Relaxed structures: I4/m Hf5Te4(110) on Im-3m Mo(110)

3 cells of Hf5Te4(110) on 12 of Mo(110), with [1-1-3] along [2-21]; the film is strained by +2.3% and −3.6% in the plane and +0.8% along its normal. The learned potential PET-MAD placed the film on the substrate, for up to three pairs of terminations. DFT then relaxed up to 6 Å on each side of the interface, with the rest of the substrate held and the rest of the film rigid, and the same atoms of each slab alone.

The interface (30 Hf, 72 Mo and 24 Te atoms), relaxed in r2SCAN+rVV10:
126
Lattice="-5.4539 7.713 0 -5.4539 -7.713 0 0 0 40.32" pbc="T T F"
Mo -4.546 -6.425 7.189
Mo -5.455 -3.854 7.189
Mo -2.728 -3.854 7.189
Mo -9.091 -1.283 7.189
Mo -6.364 -1.283 7.189
Mo -3.637 -1.283 7.189
Mo -0.91 -1.283 7.189
Mo -7.273 1.288 7.189
Mo -4.546 1.288 7.189
Mo -1.819 1.288 7.189
Mo -5.455 3.859 7.189
Mo -2.728 3.859 7.189
Mo -6.363 -5.142 9.309
Mo -3.636 -5.142 9.309
Mo -7.272 -2.571 9.309
Mo -4.545 -2.571 9.309
Mo -1.818 -2.571 9.309
Mo -8.181 0 9.309
Mo -5.454 0 9.309
Mo -2.727 0 9.309
Mo 0 0 9.309
Mo -6.363 2.571 9.309
Mo -3.636 2.571 9.309
Mo -4.545 5.142 9.309
Mo -4.545 -6.428 11.535
Mo -5.454 -3.857 11.535
Mo -2.727 -3.857 11.535
Mo -9.09 -1.286 11.535
Mo -6.363 -1.286 11.535
Mo -3.636 -1.286 11.535
Mo -0.909 -1.286 11.535
Mo -7.272 1.285 11.535
Mo -4.545 1.286 11.535
Mo -1.818 1.286 11.535
Mo -5.454 3.856 11.535
Mo -2.727 3.856 11.535
Mo -5.457 -7.706 13.757
Mo -6.362 -5.145 13.764
Mo -7.266 -2.565 13.762
Mo -4.552 -2.573 13.764
Mo -1.83 -2.565 13.755
Mo -8.193 -0.001 13.777
Mo -5.46 -0.002 13.769
Mo -2.732 0.001 13.756
Mo -9.087 2.561 13.765
Mo -6.369 2.558 13.751
Mo -3.638 2.57 13.755
Mo -4.548 5.147 13.75
Mo -8.18 -3.835 15.947
Mo -5.458 3.878 15.924
Mo -4.558 -6.439 16
Mo -5.459 -3.861 15.983
Mo -9.099 -1.265 15.987
Mo -6.368 -1.278 16.013
Mo -3.653 -1.3 15.991
Mo -0.911 -1.278 15.96
Mo -7.276 1.269 15.995
Mo -4.556 1.273 15.965
Mo -1.837 1.277 15.959
Mo -8.168 3.863 15.964
Mo -4.553 -2.569 18.122
Mo -1.849 -2.563 18.111
Mo -7.28 -2.541 18.102
Mo -2.779 -0.033 18.133
Mo -9.041 2.538 18.147
Mo -6.315 2.599 18.08
Mo -3.622 2.594 18.062
Mo -4.581 5.163 18.06
Mo -6.376 -5.174 18.15
Mo -0.088 -0.014 18.209
Mo -8.205 -0.011 18.299
Mo -5.452 0.015 18.261
Te -4.864 3.658 20.45
Te -3.097 -3.765 20.497
Hf -4.803 -6.162 20.576
Te -6.659 -3.843 20.574
Hf -6.884 1.526 20.574
Hf -2.904 1.516 20.576
Te -1.17 -0.682 21.023
Te -4.898 -0.529 21.129
Te -8.524 -0.702 21.17
Hf -8.549 -3.194 22.629
Hf -4.864 -3.077 22.626
Hf -6.686 4.568 22.59
Hf -4.904 1.998 23.022
Hf -6.634 -5.716 23.053
Hf -8.54 2.022 23.053
Hf -10.334 -0.555 23.432
Hf -6.708 -0.525 23.428
Hf -3.018 -0.509 23.386
Te -6.699 -3.11 24.835
Te -3.044 -3.096 24.837
Te -4.888 4.59 24.854
Hf -4.876 -5.265 25.488
Hf -6.694 2.448 25.488
Hf -3.058 2.448 25.488
Te -8.512 0.197 25.573
Te -4.876 0.197 25.573
Te -1.24 0.197 25.573
Te -4.876 -3.923 28.06
Hf -8.512 1.54 28.144
Hf -4.876 1.54 28.144
Hf -1.24 1.54 28.144
Te -6.694 3.79 28.06
Te -3.058 3.79 28.06
Te -10.329 -0.599 28.834
Te -6.693 -0.599 28.834
Te -3.057 -0.599 28.834
Hf -6.694 -3.19 30.194
Hf -3.058 -3.19 30.194
Hf -4.876 4.523 30.194
Hf -4.878 -5.729 30.551
Hf -6.696 1.984 30.551
Hf -3.061 1.984 30.551
Hf -8.512 -0.548 31.09
Hf -4.876 -0.548 31.09
Hf -1.24 -0.548 31.09
Te -8.513 -3.078 32.484
Te -4.877 -3.078 32.484
Te -6.695 4.635 32.484
Hf -6.698 -5.254 32.772
Hf -8.516 2.459 32.772
Hf -4.88 2.459 32.772
Te -10.331 0.282 33.194
Te -6.695 0.282 33.194
Te -3.059 0.282 33.194

The strained slab of I4/m Hf5Te4(110) alone (30 Hf and 24 Te atoms), relaxed in r2SCAN+rVV10:
54
Lattice="-5.4539 7.713 0 -5.4539 -7.713 0 0 0 25.92" pbc="T T F"
Te -6.721 -3.969 6.583
Te -3.085 -3.969 6.583
Te -4.903 3.744 6.583
Hf -4.903 -6.15 6.989
Hf -6.721 1.563 6.989
Hf -3.086 1.563 6.989
Te -8.539 -0.607 7.333
Te -4.903 -0.607 7.333
Te -1.267 -0.606 7.333
Hf -8.539 -3.14 8.696
Hf -4.903 -3.14 8.696
Hf -6.721 4.574 8.696
Hf -6.721 -5.7 9.219
Hf -8.539 2.013 9.219
Hf -4.904 2.013 9.219
Hf -10.357 -0.546 9.605
Hf -6.721 -0.547 9.605
Hf -3.086 -0.546 9.605
Te -6.721 -3.122 10.938
Te -3.085 -3.122 10.938
Te -4.903 4.591 10.938
Hf -4.903 -5.259 11.638
Hf -6.721 2.454 11.638
Hf -3.085 2.454 11.638
Te -8.539 0.202 11.722
Te -4.903 0.202 11.722
Te -1.267 0.202 11.722
Te -4.904 -3.917 14.209
Te -6.721 3.796 14.209
Te -3.086 3.796 14.209
Hf -8.54 1.545 14.293
Hf -4.904 1.545 14.293
Hf -1.268 1.545 14.293
Te -10.357 -0.594 14.983
Te -6.721 -0.593 14.983
Te -3.085 -0.594 14.983
Hf -6.722 -3.185 16.343
Hf -3.086 -3.185 16.343
Hf -4.904 4.529 16.343
Hf -4.906 -5.724 16.701
Hf -6.724 1.989 16.701
Hf -3.088 1.989 16.701
Hf -8.54 -0.542 17.24
Hf -4.904 -0.542 17.24
Hf -1.268 -0.542 17.24
Te -8.54 -3.072 18.634
Te -4.904 -3.072 18.634
Te -6.723 4.641 18.634
Hf -6.726 -5.249 18.922
Hf -8.544 2.464 18.922
Hf -4.908 2.464 18.922
Te -10.359 0.288 19.344
Te -6.723 0.288 19.344
Te -3.087 0.288 19.344
